Relaxed structures from a DFT study of gaseous Ni(vtms)(CO)2; name: dicarbonyl(vinyltrimethylsilane)nickel

They can include metastable forms and fragments. An ion may have rearranged or come apart. Learned potentials proposed many of the starting structures.

The neutral form of Ni(vtms)(CO)2 (7 C, 12 H, 1 Ni, 2 O and 1 Si atoms, singlet), relaxed in ωB97X-D3(BJ):
23
pbc="F F F"
Ni -0.385 0.707 2.015
C -1.308 -0.987 1.416
C -0.013 -0.927 0.886
Si 0.317 -0.362 -0.864
C -0.761 1.124 -1.244
C -0.108 -1.748 -2.054
C 2.126 0.076 -1.066
H -2.177 -0.712 0.806
H -1.543 -1.615 2.283
H 0.769 -1.509 1.392
H -0.615 1.456 -2.284
H -0.523 1.971 -0.581
H -1.83 0.889 -1.117
H -1.166 -2.039 -1.954
H 0.506 -2.642 -1.855
H 0.065 -1.444 -3.099
H 2.769 -0.773 -0.783
H 2.345 0.321 -2.118
H 2.42 0.941 -0.453
C -1.686 1.484 2.98
O -2.512 1.979 3.589
C 1.167 1.612 2.031
O 2.143 2.199 2.076

The cation of Ni(vtms)(CO)2 (7 C, 12 H, 1 Ni, 2 O and 1 Si atoms, charge +1, doublet), relaxed in ωB97X-D3(BJ):
23
pbc="F F F"
Ni -0.412 0.817 1.675
C -1.109 -1.278 1.469
C 0.145 -1.117 0.937
Si 0.373 -0.442 -0.819
C -0.711 1.116 -0.846
C -0.279 -1.646 -2.07
C 2.16 -0.016 -1.099
H -2.011 -1.119 0.864
H -1.275 -1.741 2.45
H 0.998 -1.475 1.528
H -0.447 1.684 -1.754
H -0.582 1.896 -0.057
H -1.783 0.879 -0.914
H -1.329 -1.911 -1.87
H 0.313 -2.574 -2.062
H -0.223 -1.22 -3.085
H 2.785 -0.92 -1.028
H 2.295 0.397 -2.111
H 2.556 0.722 -0.386
C -2.029 1.677 2.386
O -2.964 2.166 2.771
C 1.277 1.785 1.929
O 2.251 2.319 2.092

The anion of Ni(vtms)(CO)2 (7 C, 12 H, 1 Ni, 2 O and 1 Si atoms, charge -1, doublet), relaxed in ωB97X-D3(BJ):
23
pbc="F F F"
Ni 0.234 0.755 2.066
C -1.26 -0.562 1.758
C -0.135 -0.887 0.947
Si 0.019 -0.408 -0.822
C -1.012 1.107 -1.239
C -0.598 -1.804 -1.954
C 1.81 -0.104 -1.308
H -2.137 -0.071 1.318
H -1.484 -1.158 2.651
H 0.507 -1.711 1.288
H -0.94 1.345 -2.314
H -0.667 1.972 -0.652
H -2.074 0.939 -0.996
H -1.657 -2.03 -1.743
H -0.019 -2.728 -1.785
H -0.509 -1.538 -3.022
H 2.441 -0.96 -1.014
H 1.912 0.037 -2.398
H 2.203 0.786 -0.794
C -0.616 2.205 2.617
O -1.19 3.115 3.07
C 2.005 0.801 2.197
O 3.168 0.897 2.132

The neutral form of Ni(vtms)(CO) (6 C, 12 H, 1 Ni, 1 O and 1 Si atoms, singlet), relaxed in ωB97X-D3(BJ):
21
pbc="F F F"
Ni 0.273 -1.09 1.475
C 1.927 0.047 1.275
C 1.435 -0.357 0.031
Si -0.125 0.256 -0.757
C -0.747 1.814 0.067
C -1.325 -1.186 -0.438
C 0.003 0.498 -2.606
H 1.641 1.009 1.716
H 2.845 -0.39 1.684
H 1.95 -1.197 -0.458
H -0.018 2.633 -0.042
H -0.923 1.656 1.143
H -1.696 2.143 -0.388
H -2.373 -0.867 -0.548
H -1.128 -1.991 -1.162
H -1.315 -1.678 0.574
H -0.985 0.707 -3.048
H 0.669 1.343 -2.843
H 0.411 -0.401 -3.095
C -0.154 -1.389 3.154
O -0.366 -1.558 4.266

The cation of Ni(vtms)(CO) (6 C, 12 H, 1 Ni, 1 O and 1 Si atoms, charge +1, doublet), relaxed in ωB97X-D3(BJ):
21
pbc="F F F"
Ni -0.996 1.473 -0.469
C -0.584 1.255 1.782
C 0.464 0.906 0.985
Si 0.521 -0.673 -0.058
C -0.516 -0.271 -1.65
C -0.332 -2.072 0.803
C 2.256 -0.997 -0.607
H -1.421 0.57 1.971
H -0.587 2.184 2.363
H 1.309 1.608 0.931
H -0.148 0.54 -2.313
H -0.343 -1.186 -2.24
H -1.627 -0.247 -1.57
H 0.206 -2.342 1.725
H -1.371 -1.827 1.075
H -0.358 -2.964 0.157
H 2.3 -1.871 -1.276
H 2.9 -1.206 0.262
H 2.681 -0.134 -1.144
C -1.912 3.133 -0.409
O -2.443 4.119 -0.318

The anion of Ni(vtms)(CO) (6 C, 12 H, 1 Ni, 1 O and 1 Si atoms, charge -1, doublet), relaxed in ωB97X-D3(BJ):
21
pbc="F F F"
Ni -0.391 0.734 2.225
C 1.537 0.433 1.885
C 0.878 0.95 0.709
Si 0.141 -0.084 -0.602
C -0.357 -1.787 0.031
C -1.355 0.751 -1.387
C 1.345 -0.411 -2.042
H 2.229 1.077 2.447
H 1.795 -0.635 1.94
H 1 2.021 0.484
H -1.117 -1.691 0.822
H 0.511 -2.311 0.464
H -0.761 -2.41 -0.786
H -2.162 0.853 -0.645
H -1.73 0.181 -2.255
H -1.089 1.764 -1.734
H 1.658 0.538 -2.51
H 2.254 -0.917 -1.674
H 0.891 -1.045 -2.825
C -2.065 0.929 2.613
O -3.211 1.058 2.839
